Relaxed structures: R-3m SnSb2Te4(0001) on P-3m1 La2O3(0001)

3 cells of SnSb2Te4(0001) on 4 of La2O3(0001), with [1-100] along [11-20]; the film is strained by +4.6% and +4.6% in the plane and −6.5% along its normal. The learned potential PET-MAD placed the film on the substrate, for up to three pairs of terminations. DFT then relaxed up to 6 Å on each side of the interface, with the rest of the substrate held and the rest of the film rigid, and the same atoms of each slab alone.

The interface (24 La, 36 O, 12 Sb, 6 Sn and 24 Te atoms), relaxed in r2SCAN+rVV10:
102
Lattice="7.8482 0 0 -3.9241 6.7967 0 0 0 56" pbc="T T F"
O -0.001 2.262 6.555
O 3.923 2.262 6.555
O -1.963 5.66 6.555
O 1.961 5.66 6.555
La 1.959 1.127 7.183
La 5.883 1.127 7.183
La -0.003 4.525 7.183
La 3.921 4.525 7.183
O 0.003 0.007 8.718
O 3.927 0.007 8.718
O -1.959 3.405 8.718
O 1.965 3.405 8.718
La -0.003 2.263 10.212
La 3.921 2.263 10.212
La -1.965 5.662 10.212
La 1.959 5.662 10.212
O 1.964 1.134 10.885
O 5.888 1.134 10.885
O 0.002 4.532 10.885
O 3.926 4.532 10.885
O 0 2.266 12.651
O 3.924 2.266 12.651
O -1.962 5.664 12.651
O 1.962 5.664 12.651
La 1.962 1.133 13.309
La 5.886 1.133 13.309
La 0 4.531 13.309
La 3.924 4.531 13.309
O 0 0 14.8
O 3.924 0 14.8
O -1.962 3.398 14.8
O 1.962 3.398 14.8
La 0 2.266 16.29
La 3.924 2.266 16.29
La -1.962 5.664 16.29
La 1.962 5.664 16.29
O 1.962 1.133 16.949
O 5.886 1.133 16.949
O 0 4.531 16.949
O 3.924 4.531 16.949
O -0.001 2.266 18.729
O 3.925 2.265 18.733
O -1.961 5.662 18.73
O 1.962 5.662 18.734
La 1.959 1.133 19.388
La 5.888 1.131 19.39
La 0 4.53 19.391
La 3.928 4.532 19.39
O 0.005 0.001 20.867
O 3.907 0.001 20.867
O 1.97 3.401 20.868
O 5.892 3.383 20.863
La 3.924 2.261 22.346
La -0.014 2.265 22.373
La 1.968 5.643 22.37
La -1.947 5.676 22.371
O 5.86 1.098 22.956
O 1.951 1.166 22.969
O 0.003 4.527 22.956
O 3.964 4.522 22.955
Te 2.515 4.579 25.848
Te -1.127 2.263 25.851
Te -1.318 6.576 25.853
Sb 3.943 6.739 27.345
Sb 0.024 4.473 27.379
Sb 3.939 2.205 27.6
Te 5.238 0.061 29.346
Te 1.444 2.159 29.345
Te 5.159 4.393 29.344
Sn 6.555 2.205 31.16
Sn 2.631 4.47 31.16
Sn -1.293 6.736 31.16
Te 3.946 2.201 32.922
Te 0.022 4.466 32.922
Te 3.946 6.732 32.922
Sb 1.316 2.201 34.807
Sb 5.24 4.467 34.807
Sb 1.316 6.732 34.807
Te 6.557 2.2 36.355
Te 2.633 4.466 36.355
Te -1.291 6.732 36.355
Te 3.947 2.206 39.14
Te 0.023 4.472 39.14
Te 3.947 6.737 39.14
Sb 1.323 2.212 40.692
Sb 5.247 4.477 40.692
Sb 1.323 6.743 40.692
Te 6.563 2.202 42.581
Te 2.639 4.467 42.581
Te -1.286 6.733 42.581
Sn 3.939 2.205 44.351
Sn 0.015 4.47 44.351
Sn 3.939 6.736 44.351
Te 1.328 2.203 46.116
Te 5.252 4.469 46.116
Te 1.328 6.734 46.116
Sb 6.548 2.205 48.023
Sb 2.624 4.471 48.023
Sb -1.3 6.737 48.023
Te 3.94 2.2 49.581
Te 0.016 4.466 49.581
Te 3.94 6.731 49.581

The strained slab of R-3m SnSb2Te4(0001) alone (12 Sb, 6 Sn and 24 Te atoms), relaxed in r2SCAN+rVV10:
42
Lattice="7.8482 0 0 -3.9241 6.7967 0 0 0 38.4" pbc="T T F"
Te 6.576 2.183 7.333
Te 2.65 4.45 7.333
Te -1.274 6.714 7.333
Sb 3.952 2.19 8.897
Sb 0.028 4.455 8.896
Sb 3.952 6.721 8.894
Te 1.343 2.182 10.795
Te 5.266 4.446 10.795
Te 1.341 6.714 10.795
Sn 6.565 2.185 12.604
Sn 2.641 4.45 12.604
Sn -1.283 6.716 12.604
Te 3.956 2.181 14.366
Te 0.032 4.446 14.366
Te 3.956 6.712 14.366
Sb 1.325 2.181 16.251
Sb 5.249 4.447 16.251
Sb 1.325 6.713 16.251
Te 6.567 2.181 17.799
Te 2.643 4.446 17.799
Te -1.281 6.712 17.799
Te 3.956 2.186 20.584
Te 0.032 4.452 20.584
Te 3.957 6.718 20.584
Sb 1.333 2.192 22.137
Sb 5.257 4.457 22.137
Sb 1.333 6.723 22.137
Te 6.572 2.182 24.026
Te 2.648 4.447 24.026
Te -1.276 6.713 24.026
Sn 3.949 2.185 25.795
Sn 0.025 4.45 25.795
Sn 3.949 6.716 25.795
Te 1.337 2.183 27.56
Te 5.262 4.449 27.56
Te 1.338 6.715 27.56
Sb 6.558 2.186 29.468
Sb 2.634 4.451 29.468
Sb -1.29 6.717 29.468
Te 3.95 2.18 31.025
Te 0.025 4.446 31.025
Te 3.95 6.711 31.025
